Relaxed surfaces of Te3Ca4As2GaLi (P2/m)

Miller indices refer to the conventional cell with roughly a = 7.6 Å, b = 4.3 Å, c = 17.9 Å, beta = 90.3°. A slab's termination, or an adsorbate's site, needn't be the most stable one. Unless it was free, the lattice is the bulk crystal's, which may come from another functional.

A (101) slab (16 As, 32 Ca, 8 Ga, 8 Li and 24 Te atoms), relaxed in r2SCAN+rVV10:
88
Lattice="8.6344 0 0 0 19.6129 0 0 0 28.9655" pbc="T T F"
Te 6.476 18.475 7.096
Ca 4.534 0.965 7.931
Ca 8.418 0.965 7.931
Te 2.159 2.982 8.174
Te 6.476 3.243 8.3
Li 2.159 9.697 8.748
Li 6.476 9.703 8.736
Ca 0.053 5.241 9.054
Ca 4.264 5.241 9.054
As 2.159 7.29 9.493
As 6.476 7.289 9.454
As -0.001 10.838 9.472
As 4.318 10.838 9.472
Ca 2.159 12.872 9.833
Ca 6.476 12.883 9.831
Te 0.013 15.091 9.865
Te 4.304 15.091 9.865
Ca 6.476 17.35 10.01
Ga 4.328 8.489 10.335
Ga 8.624 8.489 10.335
Ca 2.159 17.193 10.534
Te 0.037 19.561 10.827
Te 4.281 19.561 10.827
Ca 2.159 2.209 11.351
Ca 6.476 2.22 11.403
Te 0.009 4.41 11.991
Te 4.309 4.41 11.991
Ga 0.005 11.107 11.953
Ga 4.312 11.107 11.953
Ca 6.476 6.711 12.386
Ca 2.159 6.698 12.47
As 2.159 12.367 12.709
As 6.476 12.359 12.706
As 4.319 8.763 12.841
As 8.633 8.763 12.841
Ca 4.335 14.467 13.023
Ca 8.616 14.467 13.023
Te 6.476 16.69 13.39
Te 2.159 16.66 13.543
Li 2.159 9.967 13.676
Li 6.476 9.956 13.679
Ca 4.337 18.88 13.932
Ca 8.615 18.88 13.932
Te 2.159 1.464 14.481
Te 6.476 1.48 14.485
Ca 0.02 3.677 15.034
Ca 4.298 3.677 15.034
Li 2.159 12.601 15.287
Li 6.476 12.591 15.29
Te 6.476 5.897 15.423
Te 2.159 5.867 15.576
Ca 0.018 8.09 15.943
Ca 4.299 8.09 15.943
As 0.002 13.794 16.124
As 4.316 13.794 16.124
As 2.159 10.199 16.26
As 6.476 10.19 16.256
Ca 6.476 15.859 16.496
Ca 2.159 15.846 16.579
Ga 4.322 11.451 17.012
Ga 8.63 11.451 17.012
Te 4.326 18.147 16.975
Te 8.626 18.147 16.975
Ca 2.159 0.724 17.563
Ca 6.476 0.735 17.614
Te 4.354 2.996 18.139
Te 8.598 2.996 18.139
Ca 6.476 5.364 18.431
Ga 0.011 14.068 18.63
Ga 4.306 14.068 18.63
Ca 2.159 5.207 18.955
Te 4.33 7.466 19.101
Te 8.621 7.466 19.101
Ca 2.159 9.674 19.135
Ca 6.476 9.685 19.133
As 0.001 11.719 19.493
As 4.317 11.719 19.493
As 2.159 15.268 19.512
As 6.476 15.268 19.472
Ca 4.37 17.316 19.911
Ca 8.582 17.316 19.911
Li 2.159 12.854 20.229
Li 6.476 12.86 20.217
Te 2.159 19.314 20.665
Te 6.476 19.575 20.791
Ca 0.217 1.979 21.034
Ca 4.101 1.979 21.034
Te 2.159 4.082 21.869

A (101) slab (8 As, 16 Ca, 4 Ga, 4 Li and 12 Te atoms), relaxed in r2SCAN+rVV10 with the first 19 atoms held:
44
Lattice="4.3172 0 0 0 19.6129 0 0 0 29.4354" pbc="T T F"
Ca 2.159 14.438 11.881
Te 0 16.669 12.321
Ca 2.159 18.899 12.761
Te 0 1.506 13.207
Ga 0 8.18 13.158
Ca 2.159 3.756 13.618
As 0 5.835 14.004
As 2.159 9.415 13.962
Ca 0 11.492 14.483
Te 2.159 13.692 14.941
Li 2.159 7.028 14.953
Ca 0 15.921 15.372
Te 2.159 18.141 15.807
Ca 0 0.748 16.243
Te 2.159 2.977 16.674
Li 2.159 9.64 16.662
Ca 0 5.176 17.132
As 0 10.834 17.611
As 2.159 7.254 17.652
Te 2.159 10.804 7.676
Ca 0 8.791 7.942
Ca 0 13.033 8.419
Te 2.159 15.195 8.629
Ca 0 17.366 9.331
Te 2.159 19.61 9.526
Li 2.159 6.688 10.077
Ca 0 2.126 10.249
As 2.159 4.3 10.62
As 0 7.873 10.627
Ca 2.159 9.998 11.081
Te 0 12.214 11.348
Ga 0 5.406 11.535
Ca 2.159 12.939 18.166
Te 0 15.245 18.444
Ga 0 8.519 18.465
Ca 2.159 17.417 18.852
Te 0 0.027 19.384
Ca 2.159 2.241 19.713
Ga 0 11.115 20.219
Te 0 4.383 20.291
Ca 2.159 6.609 20.487
As 0 8.601 20.924
As 2.159 12.192 20.993
Li 2.159 9.768 21.668

A (102) slab (16 As, 32 Ca, 8 Ga, 8 Li and 24 Te atoms), relaxed in r2SCAN+rVV10 with the first 26 atoms held:
88
Lattice="8.6344 0 0 0 23.6103 0 0 0 26.6045" pbc="T T F"
As 2.159 17.165 11.22
As 6.476 17.165 11.22
As 0 13.757 12.317
As 4.317 13.757 12.317
Ca 2.159 11.657 12.562
Ca 6.476 11.657 12.562
Te 0 9.385 12.834
Te 4.317 9.385 12.834
Li 2.159 15.177 12.871
Li 6.476 15.177 12.871
Ca 2.159 7.133 13.064
Ca 6.476 7.133 13.064
Te 0 4.872 13.302
Te 4.317 4.872 13.302
Ca 2.159 2.611 13.54
Ca 6.476 2.611 13.54
Li 2.159 18.177 13.733
Li 6.476 18.177 13.733
Te 0 0.359 13.77
Te 4.317 0.359 13.77
Ca 2.159 21.698 14.042
Ca 6.476 21.698 14.042
As 0 19.598 14.287
As 4.317 19.598 14.287
As 2.159 16.19 15.384
As 6.476 16.19 15.384
Te 0 23.241 7.253
Te 4.317 19.061 7.73
Te 0 18.775 7.784
Ca 1.945 21.06 7.794
Ca 6.689 21.06 7.794
Li 2.151 13.423 8.18
Li 6.484 13.423 8.18
Ca 2.209 16.767 8.348
Ca 6.425 16.767 8.348
As 4.317 14.733 8.548
As 0 14.755 8.538
As 2.157 11.312 9.56
As 6.477 11.312 9.56
Te 2.15 6.889 9.8
Te 6.485 6.889 9.8
Ca 0 9.14 9.794
Ca 4.317 9.132 9.815
Ga 0 12.714 10.02
Ga 4.317 12.688 10.03
Ca 0 4.644 10.213
Ca 4.317 4.671 10.217
Ca 0 0.223 10.316
Te 2.181 2.43 10.32
Te 6.453 2.43 10.32
Ca 4.317 0.28 10.74
Ga 0 15.73 10.827
Ga 4.317 15.735 10.846
Te 2.184 21.548 10.832
Te 6.451 21.548 10.832
Ca 4.317 19.287 11.024
Ca 0 19.276 11.062
Ca 4.317 14.079 15.543
Ca 0 14.068 15.58
Te 2.133 11.806 15.772
Te 6.501 11.806 15.772
Ga 0 17.619 15.758
Ga 4.317 17.624 15.777
Ca 0 9.465 15.865
Te 2.136 7.314 16.285
Te 6.498 7.314 16.285
Ca 4.317 9.521 16.288
Ca 0 5.073 16.388
Ca 4.317 5.1 16.392
Ga 4.317 20.641 16.584
Ga 0 20.667 16.575
Ca 0 0.612 16.789
Ca 4.317 0.604 16.811
Te 2.168 2.856 16.805
Te 6.467 2.856 16.805
As 2.16 22.042 17.045
As 6.475 22.042 17.045
As 0 18.622 18.056
As 4.317 18.6 18.066
Ca 2.108 16.587 18.257
Ca 6.526 16.587 18.257
Li 2.166 19.931 18.425
Li 6.468 19.931 18.425
Ca 2.372 12.294 18.81
Ca 6.262 12.294 18.81
Te 4.317 14.579 18.821
Te 0 14.294 18.875
Te 4.317 10.113 19.351
